Relaxed structures: Ia-3 La2O3(110) on P-3m1 BaMg2Bi2(10-11)

1 cell of La2O3(110) on 2 of BaMg2Bi2(10-11), with [1-11] along [2-1-1-3]; the film is strained by +4.0% and −4.8% in the plane and +0.1% along its normal. The learned potential PET-MAD placed the film on the substrate, for up to three pairs of terminations. DFT then relaxed up to 6 Å on each side of the interface, with the rest of the substrate held and the rest of the film rigid, and the same atoms of each slab alone.

The strained slab of Ia-3 La2O3(110) alone (40 La and 60 O atoms), relaxed in r2SCAN+rVV10:
100
Lattice="2.4302 9.2601 0 -9.721 0 0 0 0 32" pbc="T T F"
O -1.67 6.904 6.816
O -4.444 4.494 6.9
La -6.768 4.628 6.903
O -1.362 0.266 6.989
La -0.368 2.262 7.107
O 0.673 4.348 7.117
La -3.94 6.821 7.146
La -1.17 9.061 7.316
O -3.615 9.104 7.422
O -6.406 6.708 7.504
La -0.752 5.614 8.587
O -8.944 1.208 8.743
O -1.507 3.237 8.811
O -6.373 3.546 8.874
La 2.175 8.297 8.879
La -3.905 3.667 9.032
O -0.158 7.864 9.117
O -4.097 1.302 9.151
O -3.116 5.978 9.195
La -6.567 1.165 9.253
O 0.282 4.847 10.74
O -6.48 6.942 10.678
La -0.211 2.417 10.761
O -0.954 0.201 11.035
La -7.057 4.608 11.002
O -3.379 8.946 10.954
La -0.95 9.184 11.014
O -7.644 2.245 11.336
O -4.673 4.325 11.263
La -4.15 6.75 11.265
O -4.188 1.31 12.828
O -1.187 3.147 12.835
La -7.479 7.953 12.754
O -0.251 7.85 12.908
La -6.533 0.881 13.001
La -0.436 5.474 13
O -2.809 5.911 13.09
La -3.537 3.546 13.246
O -7.691 5.608 13.159
O -5.136 8.015 13.184
O -7.654 2.218 14.689
La -3.217 0.042 14.757
O 1.722 9.172 14.782
O -4.86 4.639 14.915
La -0.35 2.271 15.005
La -3.993 6.899 15.006
O -3.122 9.159 15.1
O 0.012 4.629 15.229
O -2.759 2.323 15.323
La -7.201 4.495 15.257
La -6.88 0.994 16.764
O -2.854 5.785 16.826
O -5.181 7.894 16.922
O -0.292 8.186 16.853
La -3.881 3.659 17.009
La 2.171 8.33 17.014
O -7.734 5.951 17.105
O -9.233 1.4 17.18
O -6.224 3.227 17.183
La -0.506 5.845 17.257
O -2.826 2.286 18.698
O -5.779 0.213 18.781
La -3.86 7.044 18.762
O 0.269 4.33 18.945
La -7.03 4.582 19.018
La -0.957 9.214 19.016
O -4.608 4.84 19.091
La -0.484 2.126 19.273
O -1.518 6.883 19.333
O 1.43 8.957 19.253
La -3.813 3.301 20.763
O -7.849 5.951 20.822
O -4.894 7.788 20.813
O -6.345 3.2 20.872
La -6.514 0.85 20.991
La -0.467 5.503 21.002
O -8.886 1.27 21.098
O -4.04 0.953 21.207
O -1.467 3.363 21.199
La -7.204 8.198 21.217
O -4.424 4.538 22.707
La -6.917 4.647 22.725
O -1.619 6.844 22.707
La -4.034 6.891 22.977
O 1.249 9.251 22.988
La -0.317 2.311 23.128
O 0.48 4.6 23.109
O -3.68 9.252 23.235
O -6.461 6.943 23.388
La -1.128 9.166 23.38
O -1.757 3.385 24.549
O -6.443 3.344 24.619
La -1 5.677 24.676
O -8.882 0.96 24.872
La -3.983 3.706 24.855
La 2.143 8.25 24.903
O -4.292 1.362 25.007
O -3.281 5.988 25.022
La -6.592 1.204 25.134
O 0.009 7.723 25.104

The interface (12 Ba, 24 Bi, 40 La, 24 Mg and 60 O atoms), relaxed in r2SCAN+rVV10:
160
Lattice="2.4302 9.2601 0 -9.721 0 0 0 0 53.76" pbc="T T F"
Mg -7.295 4.896 6.548
Mg -2.434 4.896 6.548
Bi -4.862 6.357 6.839
Bi -0.002 6.357 6.839
Ba -7.292 8.946 7.125
Ba -2.431 8.946 7.125
Bi -7.293 2.222 7.369
Bi -2.432 2.222 7.369
Mg -4.862 3.629 8.27
Mg -0.002 3.629 8.27
Mg -4.859 6.782 9.773
Mg 0.001 6.782 9.773
Bi -7.291 8.273 10.627
Bi -2.431 8.273 10.627
Ba -7.291 1.607 10.909
Ba -2.43 1.607 10.909
Bi -4.861 4.191 11.166
Bi 0 4.191 11.166
Mg -7.291 5.658 11.992
Mg -2.43 5.658 11.992
Mg -7.291 8.728 13.576
Mg -2.43 8.728 13.576
Bi -7.291 0.936 14.402
Bi -2.43 0.936 14.402
Ba -4.86 3.52 14.659
Ba 0 3.52 14.659
Bi -7.291 6.104 14.915
Bi -2.43 6.104 14.915
Mg -4.861 7.572 15.741
Mg 0 7.572 15.741
Mg -7.291 1.382 17.325
Mg -2.43 1.382 17.325
Bi -4.86 2.849 18.151
Bi 0 2.849 18.151
Ba -7.291 5.433 18.408
Ba -2.43 5.433 18.408
Bi -4.86 8.017 18.665
Bi 0 8.017 18.665
Mg -4.861 0.225 19.491
Mg 0 0.225 19.491
Mg -4.86 3.295 21.074
Mg 0 3.295 21.074
Bi -7.291 4.763 21.901
Bi -2.43 4.763 21.901
Ba 0.026 7.359 22.117
Ba -4.878 7.325 22.195
Bi -4.865 0.691 22.376
Bi 0.022 0.643 22.459
Mg -2.367 2.113 23.242
Mg -7.34 2.163 23.267
Mg -2.393 5.216 24.804
Mg -7.293 5.267 24.833
Ba -4.972 0.077 25.642
Bi -0.072 6.883 25.567
Bi -4.79 6.585 25.767
Bi -2.244 2.48 26.18
Bi -7.347 2.609 26.209
Ba -7.243 8.956 26.327
Mg -4.62 3.834 26.98
Mg -0.006 4.515 26.985
O -4.65 4.115 28.909
O 0.288 4.384 28.892
O 1.576 9.056 28.901
La -0.377 2.072 29.093
O -1.98 6.84 29.077
La -0.739 8.662 29.085
La -7.034 4.001 29.341
La -4.263 6.447 29.336
O -6.656 6.163 29.677
O -8.123 1.871 29.979
O -4.224 0.818 30.642
La -0.89 5.427 30.724
O -1.409 2.975 30.889
O -0.008 7.63 31.033
La -7.282 7.89 30.988
O -4.872 8.053 30.977
La -3.771 3.152 31.064
O -3.222 5.473 31.338
La -6.59 0.971 31.437
O -6.072 3.391 31.451
La -0.781 9.078 32.835
O 0.155 4.696 32.867
O -6.551 6.529 32.931
O 1.649 9.23 32.964
La -0.563 2.343 33.086
La -4.222 6.88 33.087
O -3.061 2.14 33.243
O -7.938 1.879 33.288
O -3.139 8.986 33.288
La -7.218 4.277 33.354
O -3.058 5.588 34.777
La -7.495 7.764 34.845
O -0.284 7.895 34.87
O -5.853 3.167 35.003
La -6.72 0.907 35.094
La -0.642 5.535 35.094
O -5.161 7.907 35.188
O -1.004 3.177 35.318
La -3.512 3.311 35.345
O -7.953 5.484 35.411
O -7.858 2.021 36.915
La -3.832 6.812 36.852
O 1.731 8.88 36.941
O -3.101 9.172 37.011
La -6.832 4.148 37.097
La -0.732 8.736 37.102
O -2.979 1.855 37.193
La -0.486 1.961 37.345
O -4.488 4.579 37.271
O -1.48 6.406 37.268
O -7.887 5.52 38.786
La -6.853 0.762 38.85
O -4.934 7.593 38.87
O -1.261 3.476 39.033
La -3.683 3.224 39.106
La -7.326 7.852 39.104
O -6.105 2.966 39.18
O 0.009 8.109 39.341
O -9.195 0.923 39.421
La -0.507 5.68 39.361
O -5.88 0.029 40.945
O -2.88 1.866 40.938
La -6.879 4.483 40.864
O -4.386 4.586 41.018
La -0.534 2.295 41.111
La -4.202 6.963 41.11
O -1.828 6.525 41.2
O 0.499 4.421 41.294
O -6.668 6.828 41.269
La -1.1 8.89 41.356
O -9.139 0.928 42.763
La -3.857 3.135 42.847
O -6.358 3.24 42.849
O 0.228 7.819 43.047
La -6.7 0.889 43.096
La -0.662 5.556 43.093
O -1.523 3.294 43.164
La -7.152 7.942 43.318
O -4.279 0.839 43.418
O -4.656 7.796 43.353
La -0.22 2.211 44.846
O -4.38 4.34 44.882
O 0.532 4.559 44.956
O -1.772 6.665 44.959
La -6.832 4.138 45.064
O -7.559 1.774 45.239
La -0.744 8.794 45.206
O -6.644 6.533 45.288
O 1.657 9.181 45.338
La -4.122 6.692 45.514
O -4.473 0.934 46.589
O -1.43 3.013 46.631
La -0.868 5.392 46.773
La -3.737 3.299 46.895
La -7.35 7.832 46.999
O 0.175 7.415 47.111
O -5.076 8.295 47.075
La -6.586 1.143 47.229
O -6.117 3.413 47.172
O -3.089 5.478 47.246

The strained slab of Ia-3 La2O3(110) alone (40 La and 60 O atoms), relaxed in r2SCAN+rVV10:
100
Lattice="2.4302 9.2601 0 -9.721 0 0 0 0 32" pbc="T T F"
La -0.167 2.178 6.858
O -1.854 6.832 6.867
O -4.413 4.153 6.954
O 0.587 4.348 7.022
O -0.978 0.027 7.099
La -6.786 4.031 7.127
La -0.753 8.742 7.107
La -4.115 6.422 7.313
O -7.797 1.774 7.384
O -6.508 6.243 7.405
O -4.259 0.849 8.608
La -0.755 5.388 8.595
O -1.304 2.916 8.715
La -7.267 7.868 8.851
O -4.846 8.059 8.909
La -3.694 3.19 8.996
O -0.016 7.62 8.982
La -6.598 1 9.282
O -6.073 3.425 9.29
O -3.131 5.522 9.273
O 0.168 4.677 10.78
O -6.543 6.514 10.804
La -0.776 9.079 10.763
O 1.674 9.214 10.875
La -0.562 2.328 10.983
La -4.208 6.908 10.996
O -7.927 1.881 11.111
O -3.022 2.141 11.161
La -7.213 4.277 11.233
O -3.138 9.025 11.188
O -3.058 5.583 12.667
La -7.495 7.759 12.735
O -0.283 7.889 12.76
O -5.853 3.162 12.893
La -6.72 0.901 12.984
La -0.642 5.53 12.983
O -5.16 7.902 13.078
O -1.004 3.172 13.207
La -3.512 3.306 13.235
O -7.953 5.478 13.301
La -3.832 6.807 14.742
O -7.858 2.015 14.805
O 1.731 8.875 14.831
O -3.101 9.167 14.9
La -6.831 4.142 14.987
La -0.732 8.731 14.992
O -2.979 1.85 15.083
La -0.485 1.956 15.235
O -4.488 4.574 15.161
O -1.48 6.401 15.158
La -6.853 0.757 16.74
O -7.887 5.515 16.676
O -4.934 7.587 16.759
O -1.26 3.47 16.923
La -3.683 3.219 16.996
La -7.325 7.847 16.994
O -6.105 2.961 17.07
O 0.009 8.103 17.231
O -9.195 0.918 17.311
La -0.507 5.674 17.251
O -5.88 0.023 18.835
O -2.879 1.861 18.828
La -6.879 4.478 18.754
O -4.386 4.58 18.907
La -0.534 2.29 19.001
La -4.201 6.957 19
O -1.828 6.52 19.09
O 0.499 4.416 19.183
O -6.667 6.823 19.159
La -1.1 8.885 19.246
O -9.139 0.923 20.653
La -3.857 3.13 20.737
O -6.358 3.235 20.739
O 0.228 7.814 20.936
La -6.7 0.884 20.986
La -0.661 5.551 20.983
O -1.523 3.289 21.054
O -4.656 7.791 21.243
La -7.152 7.937 21.208
O -4.278 0.833 21.308
La -0.219 2.206 22.735
O -4.38 4.334 22.772
O 0.532 4.553 22.846
O -1.771 6.66 22.849
La -6.832 4.132 22.953
O -7.559 1.768 23.129
La -0.744 8.789 23.096
O -6.644 6.527 23.178
O 1.657 9.176 23.227
La -4.122 6.687 23.403
O -4.473 0.929 24.479
O -1.43 3.007 24.521
La -0.868 5.386 24.663
La -3.737 3.294 24.785
La -7.35 7.826 24.889
O 0.176 7.41 25.001
O -5.076 8.29 24.964
La -6.586 1.138 25.119
O -6.117 3.408 25.062
O -3.088 5.472 25.136
